Relaxed structures: amorphous Sb35Ge7Te58

A learned potential made each cell by melting and quenching, and DFT then relaxed it at 0 K.

A cell of the glass, with its volume free (Ge7Sb34Te57), relaxed in r2SCAN+rVV10:
98
Lattice="15.1086 0 0 0 15.1086 0 0 0 15.1086" pbc="T T T"
Te 7.427 12.415 0.077
Te 1.117 13.04 0.146
Te 11.705 1.269 0.53
Te 9.636 4.589 0.637
Te 2.76 4.978 0.753
Te 15.074 8.194 0.96
Te 9.185 8.848 1.406
Te 6.294 6.854 1.451
Te 4.105 0.756 1.632
Te 13.739 4.196 1.714
Sb 3.555 7.454 1.753
Sb 6.544 9.74 1.836
Te 11.495 12.741 1.844
Sb 0.818 2.292 1.975
Sb 14.103 0.008 2.182
Ge 7.57 13.731 2.247
Te 4.006 11.916 2.64
Sb 11.081 3.047 2.667
Te 8.735 0.947 2.987
Te 11.881 7.359 3.121
Ge 5.301 14.147 3.107
Sb 14.571 6.542 3.253
Sb 10.469 10.438 3.353
Sb 14.261 11.461 3.494
Te 0.96 13.749 3.958
Te 5.214 3.174 4.075
Te 8.219 12.043 4.152
Sb 10.816 14.02 4.388
Te 12.828 1.008 4.525
Ge 6.081 8.996 4.498
Te 3.994 7.235 4.671
Te 1.039 9.612 4.691
Te 0.991 3.34 4.951
Sb 3.199 1.418 5.106
Te 8.981 4.718 5.134
Ge 7.39 1.608 5.323
Te 12.57 11.848 5.699
Te 5.681 14.625 5.657
Sb 10.985 6.757 5.821
Sb 8.493 8.837 5.757
Te 12.941 4.653 6.073
Sb 5.49 5.057 6.241
Te 4.869 10.612 6.201
Sb 14.983 14.35 6.538
Sb -0.001 6.327 6.884
Te 9.234 14.898 7.233
Sb 0.252 10.323 7.295
Sb 7.43 11.222 7.269
Sb 0.299 2.027 7.356
Te 2.509 13.56 7.475
Ge 9.15 3.851 7.627
Te 13.271 8.384 7.609
Te 3.222 4.639 7.812
Sb 3.146 1.722 7.979
Te 10.895 1.861 8.027
Sb 7.383 7.262 8.015
Te 6.728 2.961 8.193
Te 2.174 8.781 8.721
Sb 10.4 12.173 8.915
Te 9.76 5.972 9.047
Te 5.668 13.385 9.171
Te 12.916 13.505 9.252
Te 0.306 5.141 9.455
Te 7.171 9.573 9.564
Sb 1.595 12.347 9.983
Sb 12.666 4.709 10.091
Te 11.125 9.533 10.211
Ge 7.564 15.031 10.296
Te 5.45 6.65 10.45
Sb 0.211 8.07 10.758
Sb 6.271 4.032 11.003
Te 4.199 11.878 10.999
Sb 11.615 0.287 11.085
Te 1.433 14.966 11.094
Te 3.624 3.2 11.199
Te 9.284 13.095 11.364
Te 13.61 2.398 11.483
Sb 12.856 11.386 11.985
Te 9.694 2.798 12.157
Te 12.604 6.455 12.288
Te 2.216 6.986 12.462
Te 0.4 10.536 12.457
Sb 9.491 9.663 12.572
Te 6.576 0.006 12.861
Te 8.988 6.888 12.852
Te 6.191 9.963 13.194
Sb 6.185 7.124 13.34
Sb 4.32 1.642 13.426
Te 12.913 14.097 13.449
Ge 0.384 14.756 13.455
Sb 11.864 3.689 13.835
Te 0.83 2.141 14.18
Te 11.796 9.895 14.177
Te 3.642 10.133 14.296
Te 6.03 3.768 14.443
Sb 0.44 5.94 14.383
Sb 8.344 2.142 14.582
Sb 4.133 12.928 15.098

A cell of the glass, with its volume free (Ge7Sb36Te59), relaxed in r2SCAN+rVV10:
102
Lattice="15.331 0 0 0 15.331 0 0 0 15.331" pbc="T T T"
Te 8.443 8.727 0.034
Te 12.063 8.517 0.082
Te 9.037 4.009 0.197
Sb 10.122 11.025 0.22
Te 7.952 13.041 0.357
Sb 10.098 1.258 0.632
Te 1.458 2.629 0.623
Te 5.09 4.222 0.576
Sb 14.584 0.726 0.837
Te 6.448 0.912 1.113
Te 11.892 13.924 1.07
Sb 14.743 5.666 1.159
Sb 3.668 0.223 1.463
Sb 2.74 8.062 1.776
Te 0.858 13.605 1.804
Te 6.095 9.428 2.067
Sb 13.833 12.167 2.16
Te 12.348 4.729 2.374
Sb 10.66 7.001 2.462
Te 15.297 8.112 2.514
Sb 7.564 3.383 2.671
Te 4.233 12.913 2.658
Sb 0.814 3.933 3.086
Sb 7.071 12.012 3.241
Te 3.245 5.551 3.325
Te 9.939 10.829 3.256
Te 10.029 1.897 3.385
Te 13.823 1.608 3.509
Te 3.735 9.574 3.934
Sb 10.696 13.493 3.944
Te 8.568 5.851 4.249
Te 2.995 1.133 4.285
Sb 0.395 15.078 4.611
Te 11.91 8.225 4.696
Te 7.101 14.95 4.824
Te 13.297 12.844 4.879
Sb 4.365 14.011 5.312
Te 5.824 3.374 5.439
Sb 13.528 6.036 5.46
Ge 3.193 6.828 5.786
Te 1.018 8.492 5.91
Te 6.193 11.29 5.928
Ge 9.316 4.676 6.508
Te 11.858 4.039 6.593
Te 1.416 12.467 6.646
Te 1.97 4.472 6.693
Te 10.202 12.67 6.828
Ge 7.697 13.278 6.791
Sb 8.039 2.291 6.872
Te 8.882 8.742 7.115
Te 15.028 1.069 7.222
Te 13.281 9.973 7.308
Ge 12.676 14.91 7.341
Te 5.83 6.693 7.419
Sb 14.102 7.332 7.986
Te 3.904 0.871 8.089
Sb 4.636 3.723 8.12
Sb 1.42 9.803 8.406
Te 10.913 1.273 8.649
Te 4.122 10.483 8.554
Sb 8.473 6.143 8.657
Sb 0.873 14.187 8.792
Sb 10.975 9.683 8.879
Te 7.181 14.324 9.133
Sb 0.873 5.001 9.271
Sb 11.475 6.867 9.306
Te 7.319 3.26 9.443
Te 7.639 9.942 9.363
Te 13.507 13.664 9.693
Sb 5.314 8.234 9.763
Sb 9.888 14.272 9.926
Te 2.205 7.38 9.98
Sb 2.584 1.141 10.56
Sb 13.089 2.679 10.652
Te 3.076 3.923 10.918
Sb 14.388 10.861 11.183
Te 1.625 12.029 11.261
Te 10.626 3.83 11.389
Te 11.565 7.896 11.908
Te 9.186 0.212 12.399
Te 14.48 4.579 12.416
Te 6.71 5.512 12.368
Te 9.758 11.291 12.389
Sb 12.849 0.419 12.51
Te 4.697 0.777 12.461
Ge 8.181 9.002 12.588
Te 15.169 8.426 12.818
Sb 2.622 9.106 12.832
Te 5.731 10.312 12.814
Sb 7.657 13.105 12.836
Te 0.324 0.525 13.085
Sb 11.949 5.465 13.319
Te 13.451 12.118 13.532
Ge 0.978 13.231 13.729
Sb 6.76 3.004 13.996
Te 2.752 6.481 13.961
Te 3.831 13.927 14.034
Sb 5.486 6.754 14.574
Te 12.475 2.333 14.737
Sb 14.519 9.894 15.217
Te 2.479 10.605 15.262
Ge 5.246 11.372 15.295

A cell of the glass, with its volume free (Ge7Sb36Te59), relaxed in r2SCAN+rVV10:
102
Lattice="15.245 0 0 0 15.245 0 0 0 15.245" pbc="T T T"
Te 10.417 3.414 0.058
Te 9.253 7.532 0.073
Te 9.419 14.666 0.205
Sb 0.972 10.988 0.775
Te 1.977 1.034 1.029
Te 6.579 4.412 1.031
Te 3.622 12.134 1.081
Sb 14.293 14.809 1.499
Sb 3.552 4.745 1.629
Sb 11.191 8.959 1.84
Te 1.403 8.307 1.926
Sb 0.765 3.604 2.048
Sb 9.478 5.377 2.008
Te 6.079 8.25 1.951
Te 12.384 6.356 2.061
Te 11.914 13.158 2.235
Te 6.177 0.44 2.36
Te 8.068 11.531 2.455
Sb 8.675 14.284 2.904
Sb 3.863 7.151 3.334
Te 0.503 13.197 3.312
Sb 6.738 3.095 3.56
Sb 2.784 0.515 3.691
Te 13.633 9.742 4.043
Te 9.934 2.708 4.112
Te 0.181 5.741 4.232
Te 3.809 3.214 4.288
Te 9.546 8.086 4.27
Sb 13.166 12.489 4.697
Te 6.435 6.08 4.757
Te 12.514 1.739 4.928
Sb 12.662 5.638 4.856
Te 0.466 1.193 5.347
Te 4.451 9.918 5.378
Sb 7.085 10.988 5.732
Sb 11.879 8.306 5.801
Te 10.285 11.635 5.84
Te 6.828 13.834 5.99
Sb 1.206 3.959 6.263
Ge 9.016 4.1 6.308
Sb 1.835 11.157 6.474
Te 3.394 13.715 6.588
Sb 9.593 14.292 6.576
Te 6.89 2.44 6.761
Sb 5.27 4.76 6.93
Te 0.387 8.353 6.887
Ge 12.666 2.475 7.463
Te 2.518 6.648 7.524
Te 14.077 4.698 7.842
Sb 9.365 7.247 7.822
Te 14.702 12.284 7.878
Ge 1.191 15.061 7.958
Sb 4.928 8.623 8.189
Te 10.252 2.8 8.37
Te 7.006 10.732 8.627
Sb 11.165 11.265 8.712
Te 2.489 2.266 8.844
Te 13.745 0.587 8.925
Te 6.934 6.138 8.867
Te 2.743 10.37 9.056
Sb 4.371 12.843 9.213
Te 14 8.385 9.343
Te 9.76 13.64 9.336
Sb 11.12 5.794 9.706
Te 5.972 0.274 9.763
Sb 9.331 9.284 9.914
Ge 3.857 5.36 10.228
Ge 0.099 3.06 10.289
Sb 15.025 10.888 10.345
Sb 7.452 3.189 10.624
Te 2.091 13.922 10.582
Te 4.318 7.94 11.198
Sb 3.678 1.171 11.27
Te 1.315 5.48 11.263
Te 11.77 8.081 11.45
Te 12.483 11.822 11.47
Te 9.056 5.557 11.671
Sb 14.125 14.567 11.69
Te 12.686 3.771 11.791
Te 5.224 11.7 12.054
Sb 7.09 14.181 12.075
Te 5.186 3.818 12.196
Te 8.884 1.425 12.285
Te 0.623 1.503 12.698
Te 6.66 7.993 12.745
Te 11.898 0.003 13.2
Te 1.633 10.254 13.291
Ge 2.134 4.214 13.482
Te 9.329 10.578 13.455
Sb 11.244 5.649 13.623
Sb 3.092 12.832 13.577
Te 5.234 0.053 13.901
Sb 13.396 2.328 14.088
Te 3.545 6.402 14.446
Sb 11.892 11.764 14.362
Te 14.945 13.26 14.429
Ge 1.156 7.586 14.593
Sb 5.242 9.562 14.813
Te 15.129 4.96 14.946
Te 13.224 9.349 14.876
Sb 7.545 1.56 15.039
Sb 7.233 11.766 14.961

A cell of the glass, with its volume free (Ge7Sb34Te57), relaxed in r2SCAN+rVV10:
98
Lattice="15.0188 0 0 0 15.0188 0 0 0 15.0188" pbc="T T T"
Te 6.068 10.17 0.063
Te 11.266 2.301 0.213
Ge 11.76 10.628 0.202
Sb 4.253 13.835 0.23
Te 8.324 13.867 0.163
Te 4.226 4.715 0.304
Sb 2.579 2.093 0.517
Ge 14.799 8.622 0.654
Te 12.923 12.936 0.946
Sb 10.898 7.155 1.039
Sb 8.534 11.196 1.068
Te 1.612 14.333 1.211
Sb 13.445 3.912 1.325
Te 1.481 10.576 1.539
Sb 6.297 7.803 1.636
Sb 9.134 3.593 1.655
Te 0.997 6.171 2
Te 5.221 0.885 2.192
Sb 11.018 14.715 2.224
Te 12.74 9.29 2.486
Sb 7.399 13.182 2.854
Sb 3.312 5.02 3.237
Te 11.403 5.39 3.154
Te 8.449 8.728 3.236
Te 4.814 11.664 3.233
Te 13.378 0.765 3.363
Te 1.612 2.415 3.465
Te 4.184 7.979 3.591
Sb 14.551 11.195 3.621
Te 9.001 1.573 3.885
Ge 3.557 0.75 4.21
Te 7.087 4.856 4.414
Te 10.206 12.824 4.357
Sb 2.444 13.28 4.584
Sb 14.401 6.377 5.006
Ge 7.648 7.274 5.254
Te 0.9 9.248 5.304
Te 13.379 3.641 5.549
Sb 13.297 13.934 5.458
Sb 9.366 3.726 5.714
Sb 5.908 11.187 5.82
Te 1.983 5.733 5.976
Te 6.342 14.455 5.962
Sb 5.085 1.966 6.088
Te 12.291 10.727 6.2
Sb 5.396 8.301 6.329
Sb 9.266 14.831 6.423
Sb 0.914 2.808 6.5
Te 9.941 7.013 6.528
Te 0.732 14.739 6.665
Te 3.42 12.01 6.948
Sb 9.533 9.666 7.541
Te 13.442 6.741 7.667
Sb 14.311 9.502 7.698
Te 12.091 0.015 7.894
Te 8.426 2.451 8.095
Te 5.089 5.258 8.199
Te 3.55 1.288 8.348
Te 8.625 12.86 8.547
Sb 12.196 2.792 8.771
Ge 6.382 14.525 8.903
Te 2.729 8.309 9.107
Te 7.199 8.695 9.095
Sb 0.944 5.807 9.211
Sb 8.055 5.864 9.172
Te 15.002 2.831 9.352
Te 0.981 11.981 9.435
Te 11.493 9.87 9.624
Te 4.982 12.397 10.031
Sb 5.109 3.163 10.065
Te 10.695 5.696 10.562
Sb 10.103 14.831 10.577
Ge 4.37 6.757 10.716
Te 13.73 12.666 10.902
Sb 2.562 13.86 11.171
Te 2.847 4.466 11.336
Sb 8.743 11.277 11.323
Te 14.623 6.985 11.419
Te 11.823 1.953 11.489
Sb 1.41 9.226 11.513
Te 7.443 0.375 11.639
Te 6.872 5.198 11.722
Sb 11.247 8.111 11.866
Sb 6.512 12.849 12.486
Te 10.702 12.929 12.629
Te 14.805 14.456 12.667
Sb 9.154 3.782 12.882
Te 8.761 8.927 12.976
Te 2.861 11.828 13.119
Te 4.011 0.803 13.216
Te 3.404 8.078 13.28
Te 13.887 10.153 13.429
Te 0.241 2.903 14.082
Sb 1.831 5.715 14.151
Te 12.883 5.938 14.424
Ge 0.514 12.363 14.468
Te 7.408 2.334 14.734
Te 8.637 5.959 14.774

A cell of the glass, with its volume free (Ge7Sb36Te59), relaxed in r2SCAN+rVV10:
102
Lattice="15.3146 0 0 0 15.3146 0 0 0 15.3146" pbc="T T T"
Te 5.961 5.206 0.089
Sb 9.189 10.242 0.054
Te 3.874 9.966 0.168
Sb 3.952 12.779 0.283
Te 11.667 3.056 0.354
Te 13.609 6.928 0.424
Te 2.588 6.657 0.536
Te 3.879 1.254 0.787
Sb 7.257 14.337 0.944
Te 10.116 14.505 1.041
Te 9.734 6.272 1.275
Ge 0.377 12.72 1.485
Te 15.01 10.168 1.638
Sb 0.514 4.978 1.684
Te 7.213 11.598 1.741
Sb 7.086 7.125 1.917
Te 14.933 1.041 2.137
Te 8.021 2.11 2.171
Ge 13.609 13.943 2.221
Sb 5.333 3.083 2.562
Te 11.74 10.881 2.588
Sb 2.537 9.735 2.825
Te 2.564 12.713 3.066
Sb 2.393 0.892 3.157
Sb 10.367 4.211 3.424
Te 13.178 4.693 3.439
Te 0.598 7.216 3.554
Te 2.282 3.701 3.782
Sb 11.43 8.189 3.822
Sb 9.339 11.836 3.796
Te 6.861 5.532 4.253
Te 5.123 9.573 4.309
Te 8.825 9.12 4.561
Te 13.993 13.502 4.845
Te 5.322 1.206 4.881
Sb 14.251 0.957 5.011
Te 11.3 1.519 4.951
Sb 8.705 14.788 5.481
Te 6.552 12.823 5.671
Te 10.477 5.823 5.847
Te 1.362 10.105 5.764
Te 12.959 9.121 6.021
Sb 5.942 7.528 6.222
Sb 1.027 7.326 6.336
Sb 13.274 5.194 6.404
Ge 3.841 11.131 6.354
Te 1.954 0.3 6.688
Sb 3.498 2.734 6.659
Te 10.423 12.865 6.734
Te 8.058 3.066 6.801
Te 3.568 6.173 6.968
Ge 12.105 2.811 7.116
Sb 8.115 11.337 7.49
Sb 7.435 0.481 7.879
Sb 10.982 8.315 7.903
Te 13.372 0.641 8.03
Te 0.81 3.984 8.269
Te 4.828 9.64 8.416
Ge 0.498 1.447 8.524
Te 7.376 5.653 8.529
Sb 10.09 3.287 8.827
Te 0.105 9.881 9.025
Te 3.062 13.035 9.116
Te 12.486 6.312 9.211
Te 4.59 2.118 9.299
Te 11.762 10.718 9.358
Te 9.686 0.59 9.607
Te 7.541 12.935 9.787
Te 7.907 8.166 9.967
Sb 2.662 8.375 10.089
Sb 4.92 4.781 10.359
Sb 0.791 12.101 10.66
Sb 4.954 11.704 10.793
Sb 13.382 8.944 10.938
Te 1.062 0.681 11.025
Sb 7.323 3.256 11.074
Ge 13.676 15.224 11.234
Sb 9.347 10.814 11.331
Te 12.511 2.417 11.361
Sb 0.656 3.565 11.546
Te 0.526 6.724 11.949
Te 2.486 10.362 12.149
Te 9.491 4.864 12.221
Te 10.878 13.022 12.231
Te 4.683 7.613 12.258
Te 3.324 3.68 12.679
Sb 8.273 7.348 12.659
Te 4.65 13.946 12.747
Te 10.764 8.693 13.038
Te 13.915 10.703 13.124
Ge 2.756 6.195 13.276
Sb 7.435 14.029 13.317
Te 7.236 10.985 13.431
Te 6.731 1.851 13.507
Sb 11.151 1.095 13.602
Sb 13.075 4.764 13.851
Te 13.477 14.913 13.954
Te 0.032 3.159 14.344
Sb 0.255 8.727 14.492
Te 1.433 13.367 14.471
Sb 11.296 12.267 14.971
Sb 8.458 3.779 15.112
